Relaxed point defects in La2Zn7Ga (P4mm)

Each is one defect in a periodic cell, named by the atoms that it adds and removes. Nearby atoms may have rearranged, and its site needn't be the most stable one. Unless it was free, the lattice is the bulk crystal's, which may come from another functional.

One La vacancy (Ga5La9Zn35), relaxed in r2SCAN:
49
Lattice="-4.3237 -8.6473 0 -8.6473 4.3237 0 8.6473 4.3237 -10.3687" pbc="T T T"
La 4.359 -0.014 -10.35
La -0.013 -0.021 -10.31
Zn 2.193 2.173 -9.161
Zn 2.163 -2.169 -9.112
Zn -2.137 2.172 -9.079
Zn 6.489 2.198 -9.149
Zn 2.151 6.441 -9.122
Zn 2.182 -4.33 -7.765
Zn -0.008 -2.239 -7.79
Zn -4.327 -2.071 -7.788
Zn -2.338 -0.033 -7.82
Zn 2.197 0.024 -7.814
Zn -4.329 2.062 -7.789
Zn 0.07 2.21 -7.807
Zn 4.328 2.208 -7.797
Zn 2.182 4.292 -7.784
Zn -2.114 4.373 -7.792
Zn -0.025 -0.017 -6.611
Zn -4.287 4.324 -6.541
Zn 0.028 4.359 -6.488
Zn -0.016 -4.333 -6.427
Zn -4.366 0.002 -6.344
La -6.492 -2.155 -5.158
La 2.154 -2.163 -5.191
La -2.145 2.167 -5.226
La 2.173 2.153 -5.191
La -2.173 -2.162 -5.143
Ga 0.022 0.007 -4.124
Ga -4.334 -4.338 -3.999
Ga -4.305 4.313 -4.046
Ga -0.026 -4.325 -3.935
Ga -4.311 0.022 -3.868
Zn -2.199 -4.365 -2.583
Zn -6.488 -4.327 -2.605
Zn -8.669 -2.22 -2.59
Zn -4.355 -2.201 -2.58
Zn 0.008 -2.066 -2.609
Zn -6.516 0.004 -2.568
Zn -2.015 0.025 -2.585
Zn -0.009 2.093 -2.609
Zn -4.326 2.232 -2.579
Zn -6.509 4.325 -2.631
Zn -2.163 -2.164 -1.263
Zn -6.47 -6.461 -1.223
Zn -10.828 -2.208 -1.206
Zn -6.507 -2.179 -1.241
Zn -6.503 2.189 -1.229
La -4.314 0.019 -0.063
La -8.672 0.01 -0.029

One Zn vacancy (Ga5La10Zn34), relaxed in r2SCAN:
49
Lattice="-4.3237 -8.6473 0 -8.6473 4.3237 0 8.6473 4.3237 -10.3687" pbc="T T T"
La -0.007 4.323 -10.359
La 0.006 0 -10.293
La -4.341 0.003 -10.24
Zn 2.2 2.163 -9.177
Zn 6.433 2.155 -9.166
Zn 2.147 -2.161 -9.078
Zn -2.213 -2.185 -8.961
Zn -2.13 2.184 -8.969
Zn 2.04 -4.37 -7.795
Zn -0.002 -2.273 -7.77
Zn 2.266 0.044 -7.811
Zn 0.1 2.212 -7.776
Zn 4.32 2.158 -7.772
Zn -4.342 2.291 -7.772
Zn -0.115 6.435 -7.76
Zn 2.151 4.222 -7.724
Zn -2.184 4.425 -7.725
Zn -4.333 0.029 -6.626
Zn -0.009 -0.025 -6.64
Zn -0.027 -4.373 -6.386
Zn -0.015 4.323 -6.41
Zn -4.317 4.382 -6.386
La -2.175 -2.179 -5.201
La 2.15 -2.16 -5.228
La -2.167 2.174 -5.224
La -6.487 -2.154 -5.083
La 2.144 2.157 -5.129
Ga -4.303 0.024 -4.063
Ga -0.027 -0.004 -4.089
Ga -4.332 -4.335 -3.915
Ga -0.003 -4.302 -3.911
Ga -4.352 4.308 -3.922
Zn -6.513 -4.367 -2.566
Zn -4.304 -2.108 -2.598
Zn 0.026 -2.093 -2.575
Zn -2.144 0.016 -2.619
Zn -6.438 0.082 -2.576
Zn -4.359 2.135 -2.564
Zn -0.023 2.088 -2.564
Zn -6.558 4.303 -2.569
Zn -2.157 -4.371 -2.539
Zn -8.708 -2.167 -2.544
Zn -6.497 -2.157 -1.278
Zn -2.145 -2.142 -1.259
Zn -6.504 -6.508 -1.197
Zn -10.837 -2.215 -1.139
Zn -6.501 2.203 -1.127
La -4.325 -4.329 -0.048
La -4.341 0.013 -0.003

One Ga vacancy (Ga4La10Zn35), relaxed in r2SCAN:
49
Lattice="-4.3237 -8.6473 0 -8.6473 4.3237 0 8.6473 4.3237 -10.3687" pbc="T T T"
La 0.024 0.018 -10.365
La 4.317 -0.02 -10.355
La -0.022 4.327 -10.34
La 4.321 4.331 -10.264
Zn 2.185 -2.177 -9.112
Zn -2.165 2.143 -9.069
Zn 2.165 2.157 -9.13
Zn 6.495 2.174 -9.115
Zn 2.159 6.496 -9.109
Zn 2.224 -4.328 -7.753
Zn -4.316 -2.133 -7.752
Zn 0.016 -2.121 -7.774
Zn 2.149 0 -7.767
Zn 0.02 2.147 -7.759
Zn 4.325 2.132 -7.775
Zn -2.172 4.33 -7.765
Zn 2.139 4.314 -7.773
Zn -2.166 -0.01 -7.737
Zn -4.327 2.132 -7.735
Zn 0.012 -4.322 -6.486
Zn -4.303 -0.005 -6.371
Zn 0.009 0.008 -6.406
Zn -4.334 4.32 -6.438
Zn -0.005 4.32 -6.446
La -6.485 -2.179 -5.179
La -2.135 -2.176 -5.183
La -6.492 2.16 -5.173
La -2.156 2.169 -5.171
La 2.167 2.166 -5.155
Ga 0.09 -4.354 -3.968
Ga -4.297 -4.235 -3.941
Ga -0.081 0.009 -3.906
Ga -4.327 4.232 -3.937
Zn -4.288 -6.429 -2.566
Zn -2.103 -4.353 -2.571
Zn -6.472 -4.324 -2.572
Zn -8.684 -2.201 -2.575
Zn -0.002 -2.199 -2.574
Zn -4.333 -1.972 -2.602
Zn -6.311 0.014 -2.593
Zn -2.359 -0.016 -2.594
Zn -4.312 1.972 -2.593
Zn -6.499 4.36 -2.574
Zn -6.494 -2.145 -1.252
Zn -6.476 -6.498 -1.239
Zn -10.803 -2.153 -1.172
Zn -2.177 -2.174 -1.239
Zn -6.47 2.17 -1.24
La 0.029 -0.019 -0.063
